Relaxed structures from a DFT study of an N vacancy near the interface of Si3N4 on the polar faces of GaN

They can include metastable forms and reference structures, such as a clean host or a free molecule. Learned potentials proposed many of the starting structures, and made any amorphous part.

A periodic cell (Ga75H21N145Si50, net moment 1 μB), relaxed in HSE06:
291
Lattice="11.4786 0 0 -0.4415 11.4701 0 -0.2932 -0.2245 23.9293" pbc="T T T"
H 7.193 10.342 0.032
N 10.18 1.231 0.461
N 0.007 6.617 0.552
N 9.172 4.402 0.666
N 6.996 1.972 0.821
N 6.138 5.003 0.757
N 2.164 8.858 0.835
N 10.541 9.636 0.79
N 4.331 11.091 0.824
N 1.695 0.432 0.869
N 3.828 2.723 0.873
N 0.75 3.557 0.857
N 3.047 5.778 0.875
N 8.303 7.364 0.925
N 5.261 8.084 0.89
N 7.42 10.411 1.014
Ga 8.744 2.501 1.248
Ga 9.235 10.974 1.317
Ga 0.408 1.673 1.382
Ga 5.693 3.187 1.401
Ga 10.934 4.869 1.417
Ga 4.746 6.266 1.409
Ga 1.768 7.029 1.358
Ga 10.127 7.845 1.355
Ga 0.839 10.183 1.394
Ga 6.548 0.285 1.483
Ga 3.38 0.905 1.47
Ga 2.569 4.091 1.477
Ga 7.848 5.569 1.452
Ga 3.913 9.336 1.499
Ga 6.997 8.623 1.552
N 0.348 1.747 3.348
N 8.793 2.514 3.268
N 10.953 4.838 3.335
N 1.678 7.096 3.343
N 10.095 7.854 3.312
N 9.213 10.945 3.295
N 6.533 0.207 3.421
N 3.47 0.955 3.414
N 5.649 3.272 3.363
N 2.557 4.011 3.412
N 7.87 5.556 3.372
N 4.806 6.324 3.378
N 3.901 9.369 3.414
N 0.805 10.129 3.365
N 6.994 8.62 3.456
Ga 1.675 0.458 3.985
Ga 10.081 1.244 3.989
Ga 7.008 2.012 3.958
Ga 3.896 2.747 4.019
Ga 0.79 3.519 3.996
Ga 9.201 4.275 3.982
Ga 6.096 5.039 4.012
Ga 3.013 5.816 3.971
Ga -0.065 6.606 4.008
Ga 8.341 7.341 4.009
Ga 2.111 8.866 4.014
Ga 10.519 9.654 3.972
Ga 7.452 10.432 4.005
Ga 5.223 8.089 4.051
Ga 4.339 11.164 4.053
N 10.075 1.235 5.949
N 6.997 2.001 5.927
N 0.792 3.527 5.946
N 9.2 4.286 5.931
N 3.007 5.817 5.933
N 8.327 7.351 5.947
N 10.507 9.658 5.928
N 1.672 0.473 5.952
N 3.891 2.76 5.966
N 6.105 5.043 5.953
N -0.086 6.592 5.952
N 5.217 8.104 5.982
N 2.115 8.885 5.96
N 7.443 10.423 5.952
N 4.334 11.171 5.991
Ga 6.551 0.221 6.587
Ga 3.435 0.982 6.597
Ga 0.359 1.75 6.607
Ga 8.75 2.505 6.584
Ga 5.661 3.255 6.583
Ga 2.562 4.035 6.585
Ga 10.962 4.801 6.587
Ga 7.871 5.564 6.56
Ga 4.769 6.306 6.581
Ga 1.693 7.092 6.573
Ga 10.083 7.887 6.588
Ga 6.995 8.635 6.564
Ga 3.883 9.383 6.589
Ga 0.788 10.165 6.595
Ga 9.198 10.926 6.604
N 6.538 0.21 8.546
N 3.433 0.99 8.544
N 8.743 2.512 8.536
N 5.652 3.247 8.533
N 2.558 4.032 8.541
N 10.969 4.808 8.538
N 7.863 5.578 8.498
N 4.767 6.292 8.524
N 1.687 7.095 8.511
N 10.078 7.916 8.534
N 6.987 8.642 8.504
N 3.88 9.375 8.525
N 0.358 1.76 8.572
N 0.785 10.169 8.558
N 9.187 10.931 8.563
Ga 9.187 4.312 9.13
Ga 6.111 5.026 9.141
Ga -0.087 6.62 9.123
Ga 8.31 7.367 9.124
Ga 5.224 8.088 9.093
Ga 4.305 11.169 9.141
Ga 1.684 0.478 9.219
Ga 10.069 1.245 9.194
Ga 6.98 1.991 9.179
Ga 3.879 2.768 9.2
Ga 0.816 3.538 9.232
Ga 2.989 5.813 9.175
Ga 2.108 8.875 9.153
Ga 7.421 10.409 9.186
Ga 10.512 9.69 9.252
N -0.112 6.663 11.043
N 8.306 7.386 11.044
N 5.231 8.045 11.016
N 10.048 1.259 11.141
N 6.984 1.972 11.147
N 9.18 4.348 11.056
N 6.12 4.988 11.09
N 2.969 5.825 11.121
N 2.11 8.861 11.094
N 4.266 11.129 11.074
N 1.686 0.487 11.167
N 3.879 2.779 11.156
N 0.817 3.567 11.229
N 7.398 10.4 11.163
N 10.503 9.751 11.271
Ga 10.941 4.892 11.648
Ga 3.912 9.306 11.604
Ga 6.453 0.176 11.716
Ga 8.759 2.575 11.713
Ga 5.651 3.218 11.744
Ga 7.846 5.623 11.714
Ga 4.769 6.26 11.66
Ga 1.631 7.087 11.743
Ga 10.041 7.92 11.748
Ga 6.953 8.588 11.711
Ga 3.449 0.978 11.835
Ga 0.346 1.749 11.833
Ga 0.873 10.175 11.846
Ga 2.601 4.077 11.93
Ga 9.1 11.012 11.855
H 3.636 1.11 13.405
H 0.274 1.586 13.387
N 4.985 6.09 13.546
N 6.117 0.055 13.559
N 8.939 2.944 13.573
N 10.785 5.243 13.577
N 8.046 5.742 13.63
N 6.891 8.26 13.611
N 4.037 8.745 13.551
N 1.337 7.271 13.672
N 9.899 7.838 13.658
N 1.491 10.022 13.7
N 3.014 4.276 13.804
N 5.622 3.112 13.883
H 4.31 9.663 13.939
N 9.024 -0.024 13.959
H -0.005 4.604 14.007
H 6.601 3.366 14.061
Si 9.154 4.575 14.089
Si 8.3 7.387 14.172
Si 5.373 7.606 14.166
Si 2.33 8.581 14.177
Si 4.627 4.62 14.33
Si -0.265 6.898 14.259
H 0.663 2.795 14.518
H 9.337 10.952 14.492
Si 5.682 1.359 14.629
Si 6.95 11.137 14.641
Si 8.889 1.7 14.742
Si 0.875 10.668 15.105
N 0.664 3.567 15.187
N 7.314 1.332 15.344
Si 2.275 4.135 15.334
N 1.584 0.829 15.554
N 10.685 10.713 15.614
N 9.258 4.346 15.756
N 4.656 0.528 15.904
N 10.209 1.896 15.888
N 5.296 7.543 15.894
N 8.272 7.755 15.892
N 6.419 10.071 15.868
N 3.342 2.897 15.979
N -0.4 6.829 16.01
N 4.836 4.916 16.07
Si 10.71 3.534 16.16
Si -0.038 0.82 16.302
Si 3.062 1.286 16.311
N 2.22 5.618 16.329
H 9.087 5.132 16.367
Si 6.744 8.452 16.446
Si 2.759 8.941 16.462
Si 4.002 6.365 16.607
N 1.291 9.761 16.589
Si 9.708 7.555 16.871
Si 5.198 10.844 16.899
H 6.328 2.193 17.07
Si 4.453 3.556 17.095
Si 0.659 5.896 17.136
Si -0.284 10.113 17.178
N 4.041 9.595 17.495
N -0.291 4.291 17.59
N 5.623 2.467 17.758
H 6.765 6.056 17.86
N 10.288 8.898 17.851
N -0.01 0.239 17.972
N 2.672 1.34 17.971
N 6.802 0.109 18.117
N 9.352 6.415 18.088
N 7.023 8.807 18.126
N 4.06 6.711 18.306
H 2.18 0.549 18.359
N 3.422 4.039 18.375
H 8.815 2.101 18.631
N 0.601 6.799 18.629
Si 7.88 5.991 18.818
Si 3.819 8.384 18.799
Si 7.416 10.405 18.817
N 9.747 2.202 19.018
Si 2.66 2.669 19.032
Si 10.085 3.904 18.975
Si 5.918 1.301 19.104
N 8.325 4.402 19.306
Si 10.551 6.502 19.342
Si 10.463 0.671 19.369
Si 3.899 5.332 19.391
N 9.048 10.692 19.397
N 2.296 8.639 19.617
Si 10.146 9.278 19.558
Si 6.536 8.246 19.705
N 5.011 0.017 19.956
N 1.216 2.921 19.979
N 5.386 4.696 20.145
N 10.873 4.963 20.066
Si 1.584 7.121 20.065
N 4.892 8.43 20.085
N 3.74 2.265 20.277
N 2.406 5.61 20.294
N 7.421 6.904 20.259
N 9.872 7.771 20.279
N 6.811 9.873 20.336
N 6.456 2.36 20.399
Si 7.09 3.973 20.396
N 0.042 9.815 20.512
N 2.152 0.248 20.55
Si 1.005 4.535 20.628
Si 1.797 9.986 20.646
Si 4.96 10.002 20.837
Si 3.767 0.67 20.89
Si 4.955 3.186 20.878
H -0.321 10.635 21.015
N 11.009 0.876 21.142
Si 1.14 1.532 21.091
Si 8.685 7.381 21.457
H 0.152 8.175 21.518
N 0.662 7.296 21.61
N 3.254 10.014 21.72
Si 7.384 10.135 21.942
N 7.347 4.277 22.137
N 8.435 0.303 22.172
N 0.696 4.779 22.336
N 8.253 8.746 22.347
N 9.507 6.013 22.352
N 5.65 10.268 22.439
H 7.618 0.832 22.488
N 4.115 0.964 22.544
Si 9.848 1.245 22.511
N 10.113 3.002 22.525
N 4.56 3.598 22.487
H 5.486 6.109 22.512
N 1.67 2.276 22.567
Si -0.218 6.191 22.671
Si 8.949 4.373 22.815
Si 5.796 4.728 22.936
Si 4.129 10.871 23.022
Si 3.418 2.409 23.085
Si 0.359 3.312 23.071
H 1.928 8.637 23.746
H 10.169 9.389 23.701
H 7.972 7.297 23.845
H 4.998 7.903 23.802

A periodic cell (Ga75H21N145Si50, charge -1), relaxed in HSE06:
291
Lattice="11.4786 0 0 -0.4415 11.4701 0 -0.2932 -0.2245 23.9293" pbc="T T T"
H 7.194 10.344 0.029
N 10.177 1.228 0.464
N -0.001 6.615 0.553
N 9.168 4.399 0.668
N 6.993 1.972 0.824
N 6.135 5.003 0.758
N 2.162 8.855 0.831
N 10.537 9.634 0.787
N 4.329 11.086 0.823
N 1.691 0.429 0.874
N 3.82 2.719 0.877
N 0.743 3.555 0.861
N 3.043 5.776 0.876
N 8.299 7.363 0.925
N 5.258 8.082 0.886
N 7.417 10.411 1.012
Ga 8.743 2.499 1.244
Ga 9.232 10.974 1.313
Ga 0.404 1.671 1.381
Ga 5.686 3.187 1.395
Ga 10.929 4.869 1.415
Ga 7.845 5.568 1.449
Ga 4.744 6.264 1.405
Ga 1.763 7.027 1.351
Ga 10.123 7.843 1.351
Ga 0.836 10.18 1.39
Ga 6.543 0.284 1.477
Ga 3.379 0.901 1.467
Ga 2.563 4.087 1.473
Ga 6.995 8.623 1.547
Ga 3.911 9.334 1.495
N 0.348 1.747 3.349
N 8.793 2.515 3.266
N 10.953 4.839 3.334
N 1.678 7.096 3.338
N 10.095 7.855 3.308
N 9.213 10.946 3.292
N 6.533 0.208 3.417
N 3.471 0.955 3.412
N 5.649 3.273 3.36
N 2.557 4.012 3.41
N 7.87 5.557 3.369
N 4.807 6.325 3.374
N 3.902 9.369 3.411
N 0.806 10.128 3.361
N 6.995 8.621 3.451
Ga 1.676 0.458 3.982
Ga 10.08 1.245 3.988
Ga 7.008 2.014 3.954
Ga 3.896 2.748 4.017
Ga 0.79 3.52 3.994
Ga 9.201 4.276 3.98
Ga 6.096 5.039 4.009
Ga 3.014 5.817 3.967
Ga -0.065 6.607 4.005
Ga 8.341 7.342 4.005
Ga 5.224 8.089 4.047
Ga 2.112 8.866 4.011
Ga 10.519 9.655 3.968
Ga 7.453 10.434 4.001
Ga 4.341 11.165 4.05
N 1.677 0.476 5.948
N 10.077 1.239 5.946
N 7 2.006 5.923
N 0.796 3.53 5.943
N 9.204 4.288 5.928
N 6.109 5.045 5.947
N 3.011 5.819 5.927
N -0.081 6.595 5.946
N 8.332 7.354 5.941
N 10.511 9.661 5.922
N 7.446 10.428 5.946
N 3.895 2.764 5.962
N 5.221 8.107 5.977
N 2.119 8.887 5.953
N 4.338 11.176 5.986
Ga 6.556 0.226 6.586
Ga 3.441 0.987 6.597
Ga 0.363 1.753 6.605
Ga 8.752 2.509 6.585
Ga 5.665 3.259 6.585
Ga 2.566 4.038 6.586
Ga 10.967 4.804 6.586
Ga 7.874 5.567 6.559
Ga 4.773 6.308 6.578
Ga 1.698 7.094 6.571
Ga 10.089 7.89 6.585
Ga 7.001 8.64 6.56
Ga 3.888 9.388 6.585
Ga 0.793 10.167 6.593
Ga 9.203 10.929 6.602
N 6.547 0.22 8.542
N 3.442 0.999 8.539
N 8.748 2.518 8.534
N 5.659 3.254 8.531
N 2.565 4.037 8.539
N 10.977 4.812 8.532
N 7.87 5.582 8.493
N 4.774 6.295 8.516
N 1.697 7.098 8.503
N 10.089 7.921 8.526
N 6.998 8.649 8.495
N 3.889 9.383 8.515
N 0.792 10.173 8.549
N 0.364 1.765 8.565
N 9.195 10.935 8.556
Ga 9.195 4.319 9.133
Ga 6.118 5.033 9.149
Ga -0.076 6.624 9.123
Ga 8.322 7.371 9.119
Ga 5.234 8.092 9.083
Ga 4.314 11.177 9.141
Ga 1.692 0.483 9.214
Ga 10.076 1.249 9.192
Ga 6.985 2.002 9.188
Ga 3.888 2.777 9.212
Ga 0.824 3.542 9.235
Ga 2.998 5.818 9.179
Ga 2.118 8.88 9.152
Ga 7.428 10.417 9.186
Ga 10.521 9.696 9.253
N -0.097 6.665 11.036
N 8.326 7.391 11.03
N 5.251 8.052 10.993
N 10.057 1.262 11.133
N 9.193 4.356 11.054
N 6.132 4.999 11.093
N 2.98 5.831 11.119
N 2.126 8.868 11.081
N 4.279 11.142 11.067
N 1.696 0.493 11.15
N 6.99 1.992 11.154
N 3.889 2.792 11.163
N 0.824 3.568 11.226
N 7.406 10.415 11.156
N 10.514 9.758 11.263
Ga 3.934 9.314 11.597
Ga 6.462 0.192 11.723
Ga 8.773 2.582 11.712
Ga 10.954 4.898 11.657
Ga 7.859 5.634 11.721
Ga 4.781 6.279 11.666
Ga 1.644 7.097 11.749
Ga 10.06 7.923 11.746
Ga 6.97 8.594 11.699
Ga 3.454 0.984 11.837
Ga 0.356 1.747 11.828
Ga 5.656 3.239 11.778
Ga 0.888 10.183 11.847
Ga 2.603 4.088 11.945
Ga 9.109 11.017 11.861
H 3.613 1.116 13.401
H 0.294 1.554 13.378
N 4.988 6.124 13.54
N 4.085 8.771 13.508
N 6.131 0.1 13.563
N 8.993 2.943 13.563
N 10.817 5.242 13.586
N 8.078 5.748 13.631
N 9.931 7.838 13.646
N 6.935 8.269 13.578
N 1.358 7.29 13.664
N 1.518 10.041 13.672
N 2.975 4.308 13.817
N 5.604 3.16 13.913
H 4.34 9.683 13.917
N 9.041 -0.019 13.955
H 0.016 4.592 14.018
H 6.574 3.437 14.104
Si 9.182 4.576 14.087
Si 8.33 7.403 14.169
Si 5.42 7.63 14.184
Si 2.378 8.61 14.155
Si -0.235 6.904 14.267
Si 4.576 4.692 14.358
H 0.635 2.733 14.525
H 9.345 10.948 14.49
Si 6.963 11.169 14.645
Si 5.701 1.397 14.652
Si 8.913 1.706 14.74
Si 0.923 10.618 15.12
N 0.642 3.507 15.189
N 7.338 1.369 15.34
Si 2.241 4.106 15.357
N 1.614 0.784 15.585
N 10.724 10.668 15.625
N 9.252 4.309 15.749
N 4.682 0.547 15.912
N 10.215 1.845 15.909
N 5.401 7.589 15.877
N 8.31 7.791 15.88
N 6.464 10.117 15.877
N 3.34 2.888 15.98
N -0.426 6.807 16.013
N 4.684 5.019 16.08
Si 10.698 3.487 16.169
Si -0.016 0.77 16.312
Si 3.085 1.277 16.327
H 9.081 5.086 16.372
N 2.094 5.525 16.379
Si 6.774 8.478 16.426
Si 2.831 8.768 16.401
Si 3.741 6.483 16.648
N 1.329 9.643 16.552
Si 9.708 7.555 16.874
Si 5.194 10.83 16.895
H 6.312 2.24 17.069
Si 4.419 3.616 17.089
Si 0.584 5.843 17.153
Si -0.219 10.05 17.178
N 4.057 9.575 17.471
N -0.347 4.26 17.604
N 5.611 2.519 17.758
H 6.737 6.053 17.856
N 10.305 8.879 17.867
N 0.024 0.198 17.985
N 2.688 1.331 17.99
N 6.799 0.125 18.12
N 9.333 6.41 18.091
N 7.048 8.823 18.121
H 2.158 0.551 18.35
N 3.407 4.033 18.401
N 4.029 6.691 18.363
H 8.821 2.05 18.595
N 0.573 6.764 18.643
Si 7.856 5.987 18.809
Si 3.804 8.379 18.78
Si 7.416 10.416 18.812
N 9.734 2.172 19.024
Si 2.653 2.663 19.043
Si 10.049 3.881 18.985
Si 5.909 1.316 19.089
N 8.298 4.394 19.305
Si 10.475 0.649 19.362
Si 3.885 5.327 19.414
Si 10.524 6.488 19.354
N 9.049 10.684 19.4
N 2.278 8.632 19.618
Si 10.141 9.269 19.558
Si 6.527 8.257 19.684
N 5 0.03 19.952
N 1.197 2.909 19.982
N 10.839 4.941 20.078
Si 1.573 7.107 20.057
N 4.885 8.452 20.068
N 5.373 4.689 20.179
N 3.708 2.27 20.315
N 2.384 5.593 20.319
N 7.401 6.906 20.253
N 9.856 7.765 20.288
N 6.807 9.883 20.332
N 6.44 2.354 20.405
Si 7.066 3.971 20.397
N 0.029 9.803 20.531
N 2.139 0.239 20.559
Si 0.982 4.525 20.627
Si 1.786 9.975 20.644
Si 4.959 10.012 20.821
Si 3.753 0.664 20.894
Si 4.942 3.175 20.894
H -0.334 10.621 21.035
Si 1.132 1.525 21.094
N 11.003 0.868 21.151
Si 8.662 7.379 21.453
H 0.14 8.169 21.517
N 0.648 7.289 21.612
N 3.248 10.014 21.717
Si 7.374 10.132 21.937
N 7.338 4.27 22.141
N 8.429 0.297 22.178
N 0.674 4.773 22.341
N 9.489 6.012 22.36
N 8.234 8.74 22.355
N 5.643 10.269 22.435
H 7.61 0.83 22.481
Si 9.843 1.24 22.503
N 10.1 2.995 22.531
N 4.556 3.588 22.507
H 5.477 6.11 22.521
N 4.103 0.956 22.552
N 1.658 2.271 22.575
Si -0.233 6.189 22.666
Si 8.94 4.37 22.813
Si 5.789 4.726 22.933
Si 4.123 10.863 23.015
Si 3.407 2.403 23.085
Si 0.347 3.307 23.073
H 1.925 8.636 23.742
H 10.166 9.387 23.698
H 7.97 7.3 23.844
H 4.997 7.903 23.798
